Relaxed structures: BaTa2As2O11

Shear strain was applied to BaTa2As2O11 between [1-100] and [11-20]. The strain is the decrease of the right angle between them, in hundredths of a radian. Indices refer to the conventional cell of the ordered crystal (R-3m). Only the atoms relaxed in the strained cells.

BaTa2As2O11 (R-3m), relaxed in PBEsol (VASP):
{"group": "R-3m", "cell": {"a": 5.474, "c": 28.725}, "sites": [["As", "6c", 0, 0, 0.3967], ["Ba", "3a", 0, 0, 0], ["O", "6c", 0, 0, 0.3385], ["O", "9d", 0, 0.5, 0.5], ["O", "18h", 0.0069, 0.5034, 0.7503], ["Ta", "6c", 0, 0, 0.1301]]}

BaTa2As2O11 (R-3m), +1.5% shear strain between [1-100] and [11-20], relaxed in r2SCAN (VASP):
{"group": "P-1", "cell": {"a": 5.432, "b": 5.467, "c": 10.141, "alpha": 74.5, "beta": 74.54, "gamma": 60.65}, "sites": [["As", "2i", 0.3978, 0.4017, 0.8068], ["Ba", "1a", 0, 0, 0], ["O", "1b", 0, 0, 0.5], ["O", "1f", 0.5, 0, 0.5], ["O", "1g", 0, 0.5, 0.5], ["O", "2i", 0.2445, 0.7492, 0.2528], ["O", "2i", 0.2488, 0.2517, 0.7464], ["O", "2i", 0.2489, 0.7576, 0.7479], ["O", "2i", 0.3403, 0.3411, 0.979], ["Ta", "2i", 0.1305, 0.1322, 0.6087]]}

BaTa2As2O11 (R-3m), +1.5% shear strain between [1-100] and [11-20], relaxed in PBEsol (VASP):
{"group": "P-1", "cell": {"a": 5.438, "b": 5.474, "c": 10.077, "alpha": 74.38, "beta": 74.42, "gamma": 60.65}, "sites": [["As", "2i", 0.3969, 0.4008, 0.8099], ["Ba", "1a", 0, 0, 0], ["O", "1b", 0, 0, 0.5], ["O", "1f", 0.5, 0, 0.5], ["O", "1g", 0, 0.5, 0.5], ["O", "2i", 0.2427, 0.7507, 0.2507], ["O", "2i", 0.2466, 0.7595, 0.7499], ["O", "2i", 0.2475, 0.2495, 0.7484], ["O", "2i", 0.3384, 0.3394, 0.9844], ["Ta", "2i", 0.1302, 0.1319, 0.6096]]}

BaTa2As2O11 (R-3m), +3% shear strain between [1-100] and [11-20], relaxed in r2SCAN (VASP):
{"group": "P-1", "cell": {"a": 5.396, "b": 5.468, "c": 10.135, "alpha": 74.63, "beta": 74.7, "gamma": 61.29}, "sites": [["As", "2i", 0.3982, 0.4055, 0.8068], ["Ba", "1a", 0, 0, 0], ["O", "1b", 0, 0, 0.5], ["O", "1f", 0.5, 0, 0.5], ["O", "1g", 0, 0.5, 0.5], ["O", "2i", 0.2442, 0.7466, 0.2526], ["O", "2i", 0.2489, 0.7596, 0.7486], ["O", "2i", 0.2497, 0.2541, 0.7456], ["O", "2i", 0.3403, 0.3418, 0.979], ["Ta", "2i", 0.1306, 0.134, 0.6087]]}

BaTa2As2O11 (R-3m), +3% shear strain between [1-100] and [11-20], relaxed in PBEsol (VASP):
{"group": "P-1", "cell": {"a": 5.403, "b": 5.474, "c": 10.07, "alpha": 74.51, "beta": 74.58, "gamma": 61.29}, "sites": [["As", "2i", 0.3972, 0.4047, 0.8099], ["Ba", "1a", 0, 0, 0], ["O", "1b", 0, 0, 0.5], ["O", "1f", 0.5, 0, 0.5], ["O", "1g", 0, 0.5, 0.5], ["O", "2i", 0.2424, 0.7485, 0.2506], ["O", "2i", 0.2467, 0.7617, 0.7506], ["O", "2i", 0.2483, 0.2521, 0.7476], ["O", "2i", 0.3384, 0.3402, 0.9844], ["Ta", "2i", 0.1303, 0.1337, 0.6096]]}

BaTa2As2O11 (R-3m), +4.5% shear strain between [1-100] and [11-20], relaxed in r2SCAN (VASP):
{"group": "P-1", "cell": {"a": 5.361, "b": 5.469, "c": 10.128, "alpha": 74.75, "beta": 74.87, "gamma": 61.95}, "sites": [["As", "2i", 0.3988, 0.4092, 0.8069], ["Ba", "1a", 0, 0, 0], ["O", "1b", 0, 0, 0.5], ["O", "1f", 0.5, 0, 0.5], ["O", "1g", 0, 0.5, 0.5], ["O", "2i", 0.2435, 0.7442, 0.2523], ["O", "2i", 0.2492, 0.7616, 0.7492], ["O", "2i", 0.2511, 0.2564, 0.7447], ["O", "2i", 0.3402, 0.3425, 0.979], ["Ta", "2i", 0.1308, 0.1358, 0.6087]]}

BaTa2As2O11 (R-3m), +4.5% shear strain between [1-100] and [11-20], relaxed in PBEsol (VASP):
{"group": "P-1", "cell": {"a": 5.367, "b": 5.475, "c": 10.064, "alpha": 74.64, "beta": 74.75, "gamma": 61.95}, "sites": [["As", "2i", 0.3977, 0.4085, 0.8099], ["Ba", "1a", 0, 0, 0], ["O", "1b", 0, 0, 0.5], ["O", "1f", 0.5, 0, 0.5], ["O", "1g", 0, 0.5, 0.5], ["O", "2i", 0.2419, 0.7463, 0.2503], ["O", "2i", 0.247, 0.7637, 0.7512], ["O", "2i", 0.2494, 0.2547, 0.7467], ["O", "2i", 0.3383, 0.3409, 0.9845], ["Ta", "2i", 0.1305, 0.1354, 0.6095]]}
